Relaxed point defects in Ir2Si3Se3 (R-3)

Each is one defect in a periodic cell, named by the atoms that it adds and removes. Nearby atoms may have rearranged, and its site needn't be the most stable one. Unless it was free, the lattice is the bulk crystal's, which may come from another functional.

Se in place of one Ir atom (Ir15Se25Si24, charge -3), relaxed in r2SCAN+rVV10:
64
Lattice="-5.9307 10.2722 0 -11.8613 0 0 0 6.8481 9.8218" pbc="T T T"
Se -5.15 1.469 0.022
Se -8.018 3.725 0.017
Se -4.63 5.078 0.013
Se -13.189 5.198 0.029
Se -9.774 6.545 0.034
Se -12.639 8.814 0.017
Se -8.845 0.811 1.138
Se -2.222 2.209 1.134
Se -6.739 7.252 1.142
Ir -11.78 3.502 1.347
Ir -5.928 3.425 1.369
Ir -14.803 8.453 1.356
Ir -8.998 8.596 1.356
Se -5.923 10.284 1.435
Si -9.845 4.708 1.607
Si -14.731 6.173 1.612
Si -11.016 9.665 1.604
Si -10.699 1.773 2.499
Si -4.98 8.381 2.526
Si -8.036 10.409 2.481
Si -3.946 3.303 2.587
Si -6.817 5.194 2.599
Si -12.952 12.047 2.595
Si -12.715 4.019 3.41
Si -8.968 7.533 3.42
Si -13.896 9.006 3.414
Ir -2.91 5.06 3.655
Ir -8.867 5.226 3.654
Ir -11.954 10.257 3.654
Se -5.162 6.1 3.997
Se -9.871 11.64 3.966
Se -14.601 13.004 3.984
Se -7.217 8.661 4.814
Se -3.918 9.956 4.813
Se -6.662 12.197 4.789
Se -11.063 4.9 4.939
Se -13.958 7.132 4.938
Se -10.571 8.513 4.94
Se -8.079 5.624 6.038
Se -12.708 10.745 6.023
Se -8.885 14.443 6.027
Ir -11.862 6.847 6.322
Ir -5.859 6.865 6.261
Ir -8.934 11.909 6.255
Ir -14.888 12.032 6.253
Si -3.926 8.168 6.444
Si -5.119 13.056 6.443
Si -8.765 9.582 6.451
Si -4.804 5.109 7.323
Si -10.973 11.876 7.306
Si -13.888 13.815 7.313
Si -9.853 6.729 7.513
Si -12.771 8.654 7.502
Si -7.044 15.435 7.502
Si -6.782 7.476 8.288
Si -3.089 10.938 8.285
Si -7.939 12.409 8.288
Ir -8.83 8.52 8.549
Ir -2.969 8.644 8.54
Ir -11.864 13.689 8.484
Ir -6.005 13.651 8.537
Se -11.05 9.768 8.805
Se -15.67 14.953 8.805
Se -8.858 16.365 8.812

Se in place of one Ir atom (Ir15Se25Si24, charge -5), loosely relaxed in r2SCAN+rVV10:
64
Lattice="-5.9307 10.2722 0 -11.8613 0 0 0 6.8481 9.8218" pbc="T T T"
Se -5.149 1.479 0.058
Se -8.012 3.72 0.055
Se -4.635 5.081 0.056
Se -13.201 5.23 0.081
Se -9.795 6.504 0.087
Se -12.596 8.814 0.068
Se -5.928 10.27 0.21
Se -8.809 0.82 1.138
Se -2.242 2.226 1.132
Se -6.747 7.223 1.14
Ir -11.845 3.445 1.358
Ir -5.929 3.428 1.431
Ir -14.813 8.526 1.366
Ir -8.93 8.574 1.359
Si -9.871 4.617 1.663
Si -14.784 6.232 1.664
Si -10.934 9.689 1.66
Si -5.122 8.924 2.235
Si -7.5 10.285 2.175
Si -17.06 11.591 2.183
Si -6.802 5.223 2.645
Si -3.948 3.278 2.656
Si -12.986 12.053 2.65
Si -12.733 3.963 3.446
Si -8.927 7.541 3.446
Si -13.926 9.047 3.448
Ir -2.91 5.067 3.681
Ir -8.866 5.221 3.682
Ir -11.949 10.261 3.683
Se -5.144 6.241 3.968
Se -9.779 11.579 3.952
Se -14.688 12.965 3.977
Se -11.062 4.885 4.953
Se -13.961 7.14 4.951
Se -10.56 8.516 4.952
Se -7.208 8.644 4.964
Se -3.906 9.967 4.955
Se -6.696 12.203 4.966
Se -12.691 10.766 6.043
Se -8.917 14.449 6.046
Se -8.072 5.605 6.056
Ir -11.861 6.845 6.308
Ir -5.864 6.869 6.299
Ir -8.921 11.911 6.298
Ir -14.884 12.029 6.298
Si -3.917 8.159 6.487
Si -8.771 9.581 6.494
Si -5.112 13.075 6.49
Si -10.975 11.881 7.329
Si -13.883 13.821 7.339
Si -10.739 15.376 7.341
Si -7.035 15.457 7.547
Si -9.878 6.726 7.561
Si -12.751 8.62 7.563
Si -6.782 7.452 8.338
Si -3.069 10.948 8.335
Si -7.955 12.422 8.339
Ir -11.863 13.693 8.51
Ir -8.818 8.519 8.569
Ir -2.972 8.651 8.568
Ir -6.01 13.65 8.568
Se -11.053 9.809 8.817
Se -15.627 14.936 8.817
Se -8.897 16.341 8.818

Se in place of one Ir atom (Ir15Se25Si24, charge +2, atomic moments summing to 0.8 μB), loosely relaxed in r2SCAN+rVV10:
64
Lattice="-5.9307 10.2722 0 -11.8613 0 0 0 6.8481 9.8218" pbc="T T T"
Se -5.146 1.461 0.007
Se -8.023 3.726 0.001
Se -13.15 5.183 0.018
Se -9.782 6.564 0.019
Se -12.664 8.789 0.011
Se -8.878 0.744 1.062
Se -2.143 2.211 1.066
Se -6.785 7.316 1.062
Ir -11.789 3.468 1.323
Ir -14.828 8.473 1.321
Ir -8.98 8.599 1.317
Ir -5.928 3.426 1.362
Si -9.849 4.734 1.562
Si -14.695 6.161 1.565
Si -11.043 9.644 1.561
Si -10.542 1.863 2.295
Si -4.984 8.191 2.287
Si -8.209 10.485 2.279
Si -3.937 3.338 2.56
Si -6.852 5.196 2.557
Si -12.937 12.019 2.557
Se -5.943 10.267 3.102
Si -12.718 4.045 3.411
Si -9.009 7.509 3.404
Si -13.87 8.997 3.409
Ir -2.914 5.099 3.628
Ir -8.885 5.2 3.626
Ir -11.924 10.252 3.625
Se -5.126 6.334 3.874
Se -9.735 11.545 3.873
Se -14.774 12.928 3.882
Se -11.051 4.917 4.921
Se -13.939 7.117 4.918
Se -10.589 8.514 4.918
Se -7.319 8.525 4.987
Se -3.747 9.93 4.982
Se -6.741 12.354 4.977
Se -3.01 4.185 5.991
Se -8.062 5.58 5.999
Se -12.669 10.785 5.993
Ir -5.865 6.868 6.232
Ir -8.917 11.915 6.229
Ir -14.88 12.025 6.228
Ir -11.86 6.849 6.285
Si -3.893 8.108 6.475
Si -8.828 9.591 6.477
Si -5.076 13.112 6.475
Si -4.825 5.096 7.294
Si -10.968 11.896 7.284
Si -13.871 13.812 7.286
Si -9.86 6.728 7.485
Si -12.76 8.644 7.482
Si -7.041 15.444 7.475
Si -6.799 7.46 8.282
Si -3.068 10.925 8.275
Si -7.934 12.428 8.276
Ir -8.855 8.516 8.544
Ir -2.948 8.621 8.542
Ir -11.865 13.69 8.485
Ir -5.994 13.679 8.538
Se -11.05 9.776 8.771
Se -15.657 14.95 8.767
Se -8.867 16.354 8.775
Se -4.623 11.934 9.82

Se in place of one Ir atom (Ir15Se25Si24, charge -2, atomic moments summing to 0.6 μB), relaxed in r2SCAN+rVV10:
64
Lattice="-5.9307 10.2722 0 -11.8613 0 0 0 6.8481 9.8218" pbc="T T T"
Se -5.15 1.473 0.009
Se -8.015 3.729 0.006
Se -4.626 5.082 0.01
Se -13.175 5.188 0.027
Se -9.769 6.551 0.022
Se -12.641 8.813 0.003
Se -8.82 0.799 1.105
Se -2.212 2.225 1.117
Se -6.734 7.263 1.148
Ir -11.778 3.503 1.349
Ir -14.794 8.448 1.347
Ir -9 8.596 1.343
Ir -5.927 3.426 1.369
Se -5.91 10.269 1.493
Si -9.845 4.722 1.594
Si -14.724 6.167 1.605
Si -11.025 9.657 1.586
Si -10.633 1.774 2.399
Si -8.079 10.431 2.404
Si -4.945 8.356 2.545
Si -3.94 3.313 2.574
Si -6.821 5.197 2.592
Si -12.943 12.042 2.585
Si -12.712 4.018 3.422
Si -8.967 7.528 3.415
Si -13.889 9.008 3.407
Ir -8.874 5.216 3.646
Ir -11.944 10.258 3.644
Ir -2.908 5.062 3.653
Se -9.827 11.604 3.928
Se -5.161 6.102 3.985
Se -14.663 12.979 3.953
Se -7.229 8.662 4.826
Se -3.931 9.962 4.778
Se -6.68 12.219 4.849
Se -11.062 4.905 4.939
Se -13.96 7.14 4.934
Se -10.573 8.51 4.931
Se -8.078 5.617 6.025
Se -12.703 10.756 6.006
Se -8.901 14.45 6.024
Ir -5.863 6.871 6.247
Ir -8.92 11.912 6.24
Ir -14.884 12.036 6.237
Ir -11.865 6.851 6.312
Si -3.931 8.17 6.432
Si -8.772 9.58 6.442
Si -5.109 13.07 6.457
Si -4.811 5.113 7.313
Si -10.969 11.882 7.293
Si -13.882 13.816 7.299
Si -9.856 6.729 7.504
Si -12.767 8.655 7.493
Si -7.04 15.439 7.498
Si -6.784 7.482 8.274
Si -3.092 10.938 8.268
Si -7.929 12.418 8.282
Ir -8.834 8.523 8.535
Ir -2.966 8.644 8.527
Ir -11.862 13.692 8.48
Ir -5.999 13.663 8.543
Se -11.048 9.773 8.795
Se -15.664 14.956 8.801
Se -8.863 16.365 8.799

Se in place of one Ir atom (Ir15Se25Si24, charge -4, atomic moments summing to 0.6 μB), loosely relaxed in r2SCAN+rVV10:
64
Lattice="-5.9307 10.2722 0 -11.8613 0 0 0 6.8481 9.8218" pbc="T T T"
Se -5.158 1.487 0.052
Se -8.022 3.713 0.068
Se -4.623 5.084 0.063
Se -13.159 5.209 0.088
Se -9.785 6.51 0.113
Se -12.592 8.818 0.06
Se -5.964 10.236 0.185
Se -2.281 2.28 1.095
Se -6.728 7.268 1.164
Se -14.801 11.073 1.173
Ir -14.771 8.502 1.347
Ir -11.868 3.399 1.381
Ir -5.935 3.433 1.434
Ir -8.937 8.601 1.365
Si -10.957 9.689 1.647
Si -9.882 4.593 1.685
Si -14.733 6.211 1.661
Si -5.049 8.818 2.206
Si -7.719 10.439 2.168
Si -17.274 11.43 2.156
Si -3.967 3.301 2.668
Si -6.799 5.233 2.654
Si -12.994 12.054 2.657
Si -8.934 7.546 3.449
Si -13.899 9.046 3.442
Si -12.727 3.948 3.469
Ir -2.902 5.069 3.69
Ir -8.863 5.228 3.687
Ir -11.93 10.267 3.68
Se -9.74 11.568 3.939
Se -5.122 6.278 3.955
Se -14.666 12.981 3.989
Se -13.945 7.141 4.947
Se -7.19 8.667 4.928
Se -3.875 9.982 4.942
Se -11.054 4.883 4.962
Se -10.552 8.517 4.961
Se -6.675 12.197 4.985
Se -12.672 10.772 6.044
Se -8.919 14.448 6.047
Se -8.061 5.613 6.056
Ir -11.856 6.843 6.308
Ir -5.858 6.88 6.285
Ir -8.902 11.909 6.303
Ir -14.864 12.037 6.301
Si -3.909 8.164 6.466
Si -8.753 9.581 6.501
Si -5.091 13.078 6.505
Si -10.96 11.883 7.334
Si -13.858 13.826 7.334
Si -10.741 15.381 7.332
Si -7.035 15.453 7.541
Si -9.879 6.725 7.569
Si -12.749 8.621 7.557
Si -6.788 7.462 8.324
Si -3.074 10.947 8.322
Si -7.942 12.422 8.352
Ir -11.848 13.696 8.522
Ir -8.825 8.515 8.584
Ir -2.98 8.652 8.551
Ir -5.997 13.66 8.584
Se -11.051 9.794 8.826
Se -15.612 14.931 8.81
Se -8.91 16.344 8.8

Se in place of one Si atom (Ir16Se25Si23, charge -2), loosely relaxed in r2SCAN+rVV10:
64
Lattice="-5.9307 10.2722 0 -11.8613 0 0 0 6.8481 9.8218" pbc="T T T"
Se -4.637 5.063 0.004
Se -13.17 5.211 0.024
Se -9.817 6.563 0.041
Se -12.631 8.816 0.048
Se -8.955 0.772 1.058
Se -2.291 2.394 1.093
Se -6.754 7.14 1.088
Ir -8.881 8.507 1.247
Ir -11.81 3.471 1.337
Ir -14.856 8.495 1.281
Ir -5.958 3.403 1.374
Se -6.96 10.114 1.446
Si -9.868 4.698 1.59
Si -14.759 6.191 1.585
Si -10.882 9.686 1.601
Si -5.121 8.557 2.18
Si -10.713 1.735 2.43
Si -3.957 3.298 2.581
Si -6.827 5.156 2.609
Si -12.977 12.01 2.554
Si -8.962 7.526 3.345
Si -13.885 8.996 3.346
Si -12.763 4.035 3.378
Ir -2.944 5.098 3.635
Ir -8.889 5.209 3.641
Ir -11.953 10.251 3.612
Ir -5.806 10.262 3.616
Se -5.156 6.282 3.895
Se -9.822 11.607 3.895
Se -14.778 12.948 3.885
Se -11.096 4.901 4.92
Se -13.972 7.153 4.914
Se -10.567 8.512 4.893
Se -7.225 8.656 4.898
Se -6.765 12.226 4.879
Se -3.845 9.978 4.963
Se -3.015 4.184 5.982
Se -8.086 5.612 5.999
Se -12.7 10.77 5.983
Ir -5.886 6.874 6.235
Ir -8.956 11.923 6.242
Ir -14.892 12.043 6.237
Ir -11.879 6.858 6.284
Si -5.108 13.079 6.445
Si -3.935 8.111 6.484
Si -8.819 9.616 6.453
Si -4.84 5.102 7.275
Si -10.997 11.901 7.285
Si -13.893 13.835 7.29
Si -9.878 6.736 7.473
Si -12.782 8.652 7.486
Si -7.056 15.443 7.471
Si -6.805 7.468 8.285
Si -3.055 10.954 8.295
Si -7.949 12.408 8.264
Ir -8.867 8.521 8.52
Ir -2.973 8.663 8.524
Ir -11.885 13.709 8.481
Ir -6.015 13.651 8.514
Se -8.887 16.352 8.746
Se -11.076 9.767 8.788
Se -15.682 14.954 8.755
Se -5.148 8.322 9.81
Se -8.047 10.573 9.819

Se in place of one Si atom (Ir16Se25Si23, charge -4), loosely relaxed in r2SCAN+rVV10:
64
Lattice="-5.9307 10.2722 0 -11.8613 0 0 0 6.8481 9.8218" pbc="T T T"
Se -4.632 5.084 0.009
Se -13.169 5.219 0.003
Se -12.611 8.828 0.015
Se -6.328 10.243 1.034
Se -8.882 0.773 1.059
Se -2.261 2.296 1.111
Se -6.794 7.207 1.111
Ir -11.82 3.508 1.298
Ir -9.049 8.439 1.258
Ir -14.797 8.481 1.278
Ir -5.932 3.428 1.375
Si -9.855 4.683 1.572
Si -14.728 6.191 1.585
Si -10.882 9.68 1.644
Si -10.86 1.548 2.112
Si -5.07 8.545 2.146
Si -3.921 3.285 2.562
Si -6.818 5.193 2.599
Si -12.954 12.066 2.611
Si -9.025 7.516 3.311
Si -13.869 9.001 3.347
Si -12.74 4.02 3.355
Ir -2.918 5.09 3.629
Ir -8.882 5.208 3.63
Ir -5.792 10.23 3.58
Ir -11.962 10.264 3.638
Se -5.139 6.264 3.902
Se -9.813 11.604 3.891
Se -14.706 12.961 3.905
Se -6.734 12.195 4.843
Se -11.088 4.89 4.919
Se -13.963 7.154 4.914
Se -10.574 8.513 4.911
Se -7.24 8.638 4.863
Se -3.859 9.982 4.94
Se -2.997 4.181 5.98
Se -8.084 5.626 5.987
Se -12.705 10.764 5.999
Ir -5.869 6.872 6.234
Ir -8.925 11.912 6.216
Ir -14.895 12.044 6.242
Ir -11.879 6.855 6.297
Si -8.788 9.604 6.434
Si -5.111 13.074 6.446
Si -3.934 8.124 6.484
Si -4.808 5.117 7.287
Si -10.966 11.895 7.271
Si -13.888 13.844 7.271
Si -9.868 6.737 7.476
Si -12.782 8.657 7.49
Si -7.071 15.448 7.49
Si -6.786 7.472 8.28
Si -3.067 10.959 8.296
Si -7.963 12.394 8.265
Ir -11.879 13.7 8.439
Ir -8.846 8.518 8.512
Ir -2.974 8.672 8.526
Ir -6.023 13.657 8.519
Se -11.058 9.793 8.762
Se -15.671 14.953 8.75
Se -8.89 16.354 8.8
Se -5.147 8.335 9.817
Se -8.013 10.558 9.816
Se -9.776 13.332 9.764

Se in place of one Si atom (Ir16Se25Si23, charge -1, atomic moments summing to 0.7 μB), loosely relaxed in r2SCAN+rVV10:
64
Lattice="-5.9307 10.2722 0 -11.8613 0 0 0 6.8481 9.8218" pbc="T T T"
Se -4.634 5.072 0
Se -13.159 5.198 0.013
Se -9.809 6.555 0.034
Se -12.642 8.816 0.024
Se -8.942 0.754 1.053
Se -2.243 2.364 1.07
Se -6.731 7.262 1.07
Ir -11.796 3.454 1.329
Ir -14.844 8.471 1.301
Ir -8.943 8.521 1.258
Ir -5.95 3.418 1.367
Si -9.858 4.693 1.576
Si -14.732 6.166 1.568
Si -10.944 9.674 1.591
Se -7.256 10.254 1.613
Si -10.692 1.712 2.406
Si -5.003 8.406 2.378
Si -12.978 12.015 2.547
Si -3.986 3.292 2.628
Si -6.84 5.199 2.565
Si -8.99 7.526 3.348
Si -12.746 4.022 3.376
Si -13.868 8.988 3.353
Ir -2.93 5.093 3.631
Ir -8.885 5.213 3.626
Ir -5.828 10.24 3.572
Ir -11.958 10.255 3.615
Se -5.131 6.319 3.875
Se -9.835 11.611 3.903
Se -14.777 12.949 3.874
Se -11.089 4.898 4.914
Se -13.963 7.149 4.916
Se -10.57 8.517 4.897
Se -7.24 8.646 4.891
Se -3.847 9.981 4.95
Se -6.75 12.21 4.881
Se -3.008 4.185 5.981
Se -8.08 5.606 5.987
Se -12.697 10.77 5.986
Ir -5.884 6.878 6.219
Ir -8.944 11.924 6.238
Ir -14.889 12.042 6.226
Ir -11.872 6.857 6.278
Si -5.099 13.079 6.45
Si -3.939 8.114 6.478
Si -8.815 9.618 6.457
Si -4.838 5.103 7.268
Si -10.988 11.902 7.279
Si -13.885 13.832 7.281
Si -9.87 6.735 7.47
Si -12.774 8.65 7.482
Si -7.055 15.45 7.467
Si -6.803 7.468 8.275
Si -3.066 10.95 8.277
Si -7.935 12.416 8.262
Ir -8.859 8.519 8.518
Ir -2.969 8.653 8.521
Ir -11.879 13.705 8.473
Ir -6.006 13.672 8.516
Se -8.902 16.349 8.735
Se -11.065 9.764 8.781
Se -15.671 14.955 8.758
Se -5.151 8.323 9.82
Se -8.036 10.573 9.816

Se in place of one Si atom (Ir16Se25Si23, charge -3, atomic moments summing to 0.7 μB), loosely relaxed in r2SCAN+rVV10:
64
Lattice="-5.9307 10.2722 0 -11.8613 0 0 0 6.8481 9.8218" pbc="T T T"
Se -8.04 3.717 0.002
Se -4.64 5.065 0.005
Se -13.176 5.215 0.018
Se -12.627 8.821 0.054
Se -8.961 0.767 1.056
Se -2.283 2.366 1.103
Se -6.767 7.13 1.113
Ir -11.817 3.488 1.329
Ir -14.846 8.491 1.284
Ir -8.907 8.547 1.287
Se -6.777 10.141 1.336
Ir -5.957 3.403 1.384
Si -9.865 4.702 1.572
Si -14.762 6.19 1.588
Si -10.885 9.686 1.624
Si -5.123 8.57 2.156
Si -10.758 1.697 2.365
Si -3.949 3.289 2.575
Si -6.828 5.155 2.615
Si -12.983 12.018 2.568
Si -8.983 7.531 3.34
Si -12.76 4.033 3.373
Si -13.891 9 3.354
Ir -2.942 5.093 3.637
Ir -8.898 5.208 3.635
Ir -11.965 10.255 3.629
Ir -5.791 10.263 3.626
Se -5.159 6.263 3.907
Se -9.82 11.599 3.891
Se -14.787 12.947 3.883
Se -11.1 4.901 4.92
Se -13.974 7.15 4.917
Se -10.574 8.516 4.905
Se -7.231 8.652 4.892
Se -6.756 12.221 4.873
Se -3.847 9.974 4.973
Se -3.015 4.18 5.985
Se -8.096 5.62 5.994
Se -12.703 10.776 5.996
Ir -5.888 6.873 6.239
Ir -8.949 11.916 6.233
Ir -14.899 12.045 6.241
Ir -11.884 6.857 6.291
Si -8.812 9.61 6.449
Si -3.938 8.108 6.492
Si -5.115 13.083 6.452
Si -4.837 5.107 7.28
Si -10.982 11.899 7.298
Si -13.896 13.841 7.285
Si -9.881 6.736 7.476
Si -12.785 8.655 7.492
Si -7.067 15.445 7.483
Si -6.804 7.47 8.289
Si -3.056 10.96 8.301
Si -7.966 12.401 8.27
Ir -8.868 8.519 8.522
Ir -2.975 8.667 8.526
Ir -11.889 13.709 8.47
Ir -6.026 13.655 8.523
Se -11.077 9.775 8.784
Se -15.685 14.953 8.757
Se -8.898 16.359 8.756
Se -5.151 8.321 9.817
Se -9.791 13.399 9.82

Se in place of one Si atom (Ir32Se49Si47, charge +2), relaxed in r2SCAN+rVV10:
128
Lattice="0 -13.6963 -4.9109 11.8613 6.8481 -4.9109 11.8613 -6.8481 4.9109" pbc="T T T"
Ir 14.799 -8.629 -8.514
Ir 8.841 -8.526 -8.523
Ir 11.931 -3.408 -8.518
Si 9.85 -6.718 -7.452
Si 12.973 -5.169 -7.456
Si 12.761 -8.642 -7.44
Si 15.781 -8.11 -6.467
Si 11.003 -2.82 -6.467
Si 8.821 -9.606 -6.441
Ir 11.859 -6.845 -6.264
Se 12.679 -10.779 -5.962
Se 8.054 -5.589 -5.971
Se 14.855 -4.18 -5.97
Se 6.723 -12.237 -4.911
Se 18.59 -12.235 -4.923
Se 3.849 -9.986 -4.921
Se 15.704 -9.98 -4.926
Se 7.232 -8.608 -4.916
Se 19.084 -8.62 -4.928
Se 10.567 -8.51 -4.899
Se 13.945 -7.136 -4.899
Se 11.068 -4.885 -4.904
Se 12.656 -1.954 -4.927
Se 9.762 0.189 -4.85
Se 13.187 1.671 -4.908
Se 21.602 -11.533 -3.851
Se 5.123 -6.351 -3.853
Se 16.952 -6.359 -3.858
Se 8.86 -2.668 -3.853
Se 2.936 -12.94 -3.846
Se 14.801 -12.941 -3.849
Se 9.74 -11.536 -3.833
Se 15.675 -1.262 -3.85
Se 11.055 3.933 -3.822
Ir 14.81 -15.478 -3.608
Ir 8.843 -15.359 -3.606
Ir 5.935 -10.277 -3.552
Ir 11.931 -10.256 -3.603
Ir 17.793 -10.277 -3.563
Ir 8.875 -5.203 -3.612
Ir 20.72 -5.214 -3.615
Ir 2.922 -5.087 -3.616
Ir 14.771 -5.081 -3.608
Ir 5.989 0.012 -3.6
Ir 11.85 0.016 -3.579
Ir 17.866 0.016 -3.607
Si 6.791 -14.303 -3.353
Si 18.652 -14.291 -3.362
Si 2.014 -9.01 -3.356
Si 13.871 -9.006 -3.358
Si 20.811 -7.56 -3.409
Si 8.986 -7.507 -3.356
Si 12.721 -4.024 -3.36
Si 7.906 1.245 -3.287
Si 14.936 2.766 -3.344
Si 9.88 -13.587 -2.556
Si 18.623 -5.251 -2.572
Si 3.945 -3.314 -2.568
Si 12.762 -15.495 -2.547
Si 12.977 -12.022 -2.545
Si 6.826 -5.229 -2.549
Si 15.775 -3.297 -2.542
Si 7.034 -1.753 -2.543
Si 18.909 -1.743 -2.547
Si 16.683 -11.953 -2.367
Si 4.817 -11.948 -2.359
Si 7.936 -10.382 -2.352
Si 19.799 -10.404 -2.367
Si 5.04 -8.477 -2.359
Si 16.894 -8.491 -2.359
Si 10.754 -1.672 -2.357
Si 13.875 -0.124 -2.367
Si 10.974 1.802 -2.341
Si 8.812 -16.466 -1.563
Si 15.786 -14.966 -1.554
Si 11 -9.658 -1.558
Si 2.888 -6.193 -1.564
Si 14.727 -6.19 -1.561
Si 9.856 -4.686 -1.56
Si 16.932 0.608 -1.558
Se 21.698 -4.697 -1.511
Si 5.064 0.593 -1.54
Ir 5.932 -3.428 -1.351
Ir 5.863 -13.71 -1.294
Ir 11.869 -13.696 -1.346
Ir 17.728 -13.717 -1.307
Ir 8.951 -8.604 -1.298
Ir 20.809 -8.599 -1.313
Ir 2.99 -8.493 -1.302
Ir 14.848 -8.495 -1.305
Ir 11.796 -3.433 -1.307
Ir 17.813 -3.428 -1.338
Ir 14.882 1.658 -1.302
Ir 8.919 1.78 -1.283
Se 12.678 -17.622 -1.06
Se 14.861 -11.031 -1.065
Se 6.745 -7.348 -1.062
Se 18.598 -7.346 -1.066
Se 2.101 -2.167 -1.06
Se 13.985 -2.159 -1.06
Se 8.929 -0.759 -1.053
Se 20.8 -0.756 -1.058
Se 8.052 -12.437 -1.02
Se 10.567 -15.37 0.002
Se 13.958 -13.993 0.012
Se 11.073 -11.739 0.013
Se 12.657 -8.795 -0.016
Se 9.78 -6.548 -0.018
Se 13.163 -5.173 -0.016
Se 4.639 -5.091 0.013
Se 16.486 -5.095 0.007
Se 8.023 -3.713 0.011
Se 5.133 -1.473 0.013
Se 16.996 -1.463 0.004
Se 19.771 -3.672 0.116
Se 8.878 -9.501 1.056
Se 15.668 -8.114 1.06
Se 11.052 -2.915 1.06
Ir 11.87 -6.83 1.345
Si 12.756 -10.845 1.522
Si 7.947 -5.58 1.551
Si 14.919 -4.082 1.563
Si 10.776 -8.476 2.548
Si 13.868 -6.958 2.541
Si 10.973 -5.031 2.543
Ir 11.823 -10.276 3.607
Ir 14.881 -5.19 3.614
Ir 8.925 -5.07 3.607
